Relaxed structures: R-3m Ge4As2Te7(0001) on R-3c Al2O3(0001)

4 cells of Ge4As2Te7(0001) on 3 of Al2O3(0001), with [2-1-10] along [10-10]; the film is strained by −0.7% and −0.7% in the plane and +0.9% along its normal. The learned potential PET-MAD placed the film on the substrate, for up to three pairs of terminations. DFT then relaxed up to 6 Å on each side of the interface, with the rest of the substrate held and the rest of the film rigid, and the same atoms of each slab alone.

The interface (48 Al, 8 As, 16 Ge, 72 O and 28 Te atoms), relaxed in r2SCAN+rVV10:
172
Lattice="0 8.2256 0 -7.1236 -4.1128 0 0 0 53.76" pbc="T T F"
Al -2.374 -1.37 7.286
Al -4.748 2.742 7.286
Al 0.001 2.742 7.286
O -6.32 -2.845 7.479
O -4.053 -1.332 7.478
O -6.249 0.062 7.479
O -1.5 0.062 7.479
O -3.945 1.268 7.479
O -6.427 2.781 7.478
O -1.678 2.781 7.478
O -3.874 4.175 7.479
O -1.571 5.381 7.479
Al -2.374 1.37 8.361
Al -4.749 5.483 8.361
Al 0 5.483 8.361
Al -4.749 0 8.625
Al 0 0 8.625
Al -2.374 4.112 8.625
O -5.489 -1.463 9.625
O -3.112 0.089 9.626
O -5.646 1.371 9.627
O -0.896 1.371 9.627
O -3.115 2.649 9.625
O -5.486 4.202 9.626
O -0.737 4.202 9.626
O -3.271 5.484 9.627
O -0.74 6.762 9.625
Al -4.749 2.741 10.5
Al 0 2.741 10.5
Al -2.374 6.854 10.5
Al -4.749 -2.742 10.957
Al -2.375 1.371 10.957
Al 0 5.484 10.957
O -6.396 -2.631 11.803
O -3.829 -1.371 11.803
O -6.396 -0.111 11.803
O -1.647 -0.111 11.803
O -4.022 1.482 11.803
O -6.203 2.742 11.803
O -1.454 2.742 11.803
O -4.022 4.001 11.803
O -1.647 5.595 11.803
Al -4.749 0 12.641
Al 0 0 12.641
Al -2.374 4.113 12.641
Al -2.374 -1.371 13.123
Al -4.749 2.742 13.123
Al 0 2.742 13.123
O -5.476 -1.259 13.961
O -3.295 0 13.961
O -5.476 1.26 13.961
O -0.727 1.259 13.961
O -3.102 2.853 13.961
O -5.669 4.113 13.961
O -0.92 4.113 13.961
O -3.102 5.372 13.961
O -0.727 6.966 13.961
Al -4.749 -2.742 14.8
Al -2.374 1.371 14.8
Al 0 5.484 14.8
Al -4.749 0 15.282
Al 0 0 15.282
Al -2.374 4.113 15.282
O -6.203 -2.742 16.12
O -4.022 -1.482 16.12
O -6.396 0.111 16.12
O -1.647 0.111 16.12
O -3.829 1.371 16.12
O -6.396 2.63 16.12
O -1.647 2.631 16.12
O -4.022 4.224 16.12
O -1.454 5.484 16.12
Al -2.374 -1.371 16.958
Al -4.749 2.742 16.958
Al 0 2.742 16.958
Al -4.749 -2.742 17.441
Al -2.374 1.371 17.441
Al 0 5.484 17.441
O -5.669 -1.371 18.279
O -3.102 -0.111 18.279
O -5.476 1.482 18.279
O -0.727 1.482 18.279
O -3.295 2.742 18.279
O -5.476 4.001 18.279
O -0.727 4.001 18.279
O -3.102 5.595 18.279
O -0.92 6.855 18.279
Al -4.752 0.001 19.119
Al -7.122 4.11 19.12
Al -2.373 4.114 19.12
Al -2.377 -1.368 19.589
Al -4.745 2.742 19.59
Al -0.002 2.738 19.59
O -6.22 -0.002 20.441
O -6.386 2.84 20.443
O -1.641 5.388 20.443
O -6.38 -2.837 20.465
O -4.014 -1.283 20.465
O -1.475 0.007 20.456
O -4.005 1.273 20.456
O -1.645 2.832 20.455
O -3.853 4.117 20.466
Al 0 5.483 21.418
Al -4.749 -2.743 21.468
Al -2.374 1.371 21.457
Al -7.115 -4.108 21.711
Al -4.75 -0.01 21.709
Al -2.382 4.117 21.712
O -5.458 -1.409 22.624
O -3.185 0.098 22.62
O -5.629 1.303 22.569
O -0.866 1.306 22.617
O -3.072 2.708 22.62
O -5.55 4.201 22.631
O -0.804 4.222 22.566
O -3.241 5.429 22.628
O -0.689 6.811 22.568
Al -4.751 2.721 22.896
Al -0.014 2.754 22.896
Al -2.358 6.86 22.887
Te -4.72 1.454 25.546
Te -1.019 3.274 25.583
Te -1.311 7.372 25.57
Te -4.72 5.417 25.704
As -7.07 1.273 26.869
As -6.941 -2.615 27.274
As -3.364 -1.008 27.281
As -3.748 3.265 27.287
Te -5.962 -0.772 29.052
Te -2.373 1.293 29.119
Te -5.874 3.32 29.051
Te -2.32 5.414 29.068
Ge -4.693 1.182 30.779
Ge -1.131 3.238 30.779
Ge -4.693 5.294 30.779
Ge -1.131 7.351 30.779
Te -7.099 -2.788 32.582
Te -3.537 -0.732 32.582
Te -7.099 1.325 32.582
Te -3.537 3.381 32.582
Ge -5.886 -0.871 34.314
Ge -2.324 1.185 34.314
Ge -5.886 3.241 34.314
Ge -2.324 5.298 34.314
Te -4.725 1.336 36.083
Te -1.164 3.392 36.083
Te -4.725 5.449 36.083
Te -1.164 7.505 36.083
Ge -7.082 -2.923 37.853
Ge -3.52 -0.866 37.853
Ge -7.082 1.19 37.853
Ge -3.52 3.246 37.853
Te -5.914 -0.723 39.59
Te -2.352 1.334 39.59
Te -5.914 3.39 39.59
Te -2.352 5.446 39.59
Ge -4.712 1.191 41.399
Ge -1.15 3.248 41.399
Ge -4.712 5.304 41.399
Ge -1.15 7.36 41.399
Te -7.098 -2.793 43.079
Te -3.536 -0.737 43.079
Te -7.098 1.319 43.079
Te -3.536 3.376 43.079
As -5.921 -0.871 44.928
As -2.359 1.185 44.928
As -5.921 3.241 44.928
As -2.359 5.298 44.928
Te -4.728 1.321 46.483
Te -1.167 3.378 46.483
Te -4.728 5.434 46.483
Te -1.167 7.49 46.483

The strained slab of R-3m Ge4As2Te7(0001) alone (8 As, 16 Ge and 28 Te atoms), relaxed in r2SCAN+rVV10:
52
Lattice="0 8.2256 0 -7.1236 -4.1128 0 0 0 34.56" pbc="T T F"
Te -4.731 1.272 6.87
Te -1.17 3.329 6.87
Te -4.731 5.385 6.87
Te -1.17 7.441 6.87
As -7.042 -2.939 8.415
As -3.48 -0.883 8.415
As -7.042 1.174 8.415
As -3.48 3.23 8.415
Te -5.924 -0.787 10.261
Te -2.362 1.27 10.261
Te -5.924 3.326 10.261
Te -2.362 5.383 10.261
Ge -4.702 1.169 11.972
Ge -1.14 3.226 11.972
Ge -4.702 5.282 11.972
Ge -1.14 7.338 11.972
Te -7.108 -2.8 13.775
Te -3.546 -0.744 13.775
Te -7.108 1.313 13.775
Te -3.546 3.369 13.775
Ge -5.895 -0.884 15.506
Ge -2.334 1.173 15.506
Ge -5.895 3.229 15.506
Ge -2.334 5.285 15.506
Te -4.735 1.324 17.276
Te -1.173 3.38 17.276
Te -4.735 5.437 17.276
Te -1.173 7.493 17.276
Ge -7.091 -2.935 19.046
Ge -3.53 -0.879 19.046
Ge -7.091 1.178 19.046
Ge -3.53 3.234 19.046
Te -5.923 -0.735 20.783
Te -2.362 1.321 20.783
Te -5.923 3.378 20.783
Te -2.362 5.434 20.783
Ge -4.721 1.179 22.591
Ge -1.16 3.235 22.591
Ge -4.721 5.292 22.591
Ge -1.16 7.348 22.591
Te -7.107 -2.806 24.272
Te -3.546 -0.749 24.272
Te -7.107 1.307 24.272
Te -3.546 3.364 24.272
As -5.93 -0.884 26.121
As -2.368 1.173 26.121
As -5.93 3.229 26.121
As -2.368 5.285 26.121
Te -4.738 1.309 27.675
Te -1.176 3.365 27.675
Te -4.738 5.422 27.675
Te -1.176 7.478 27.675
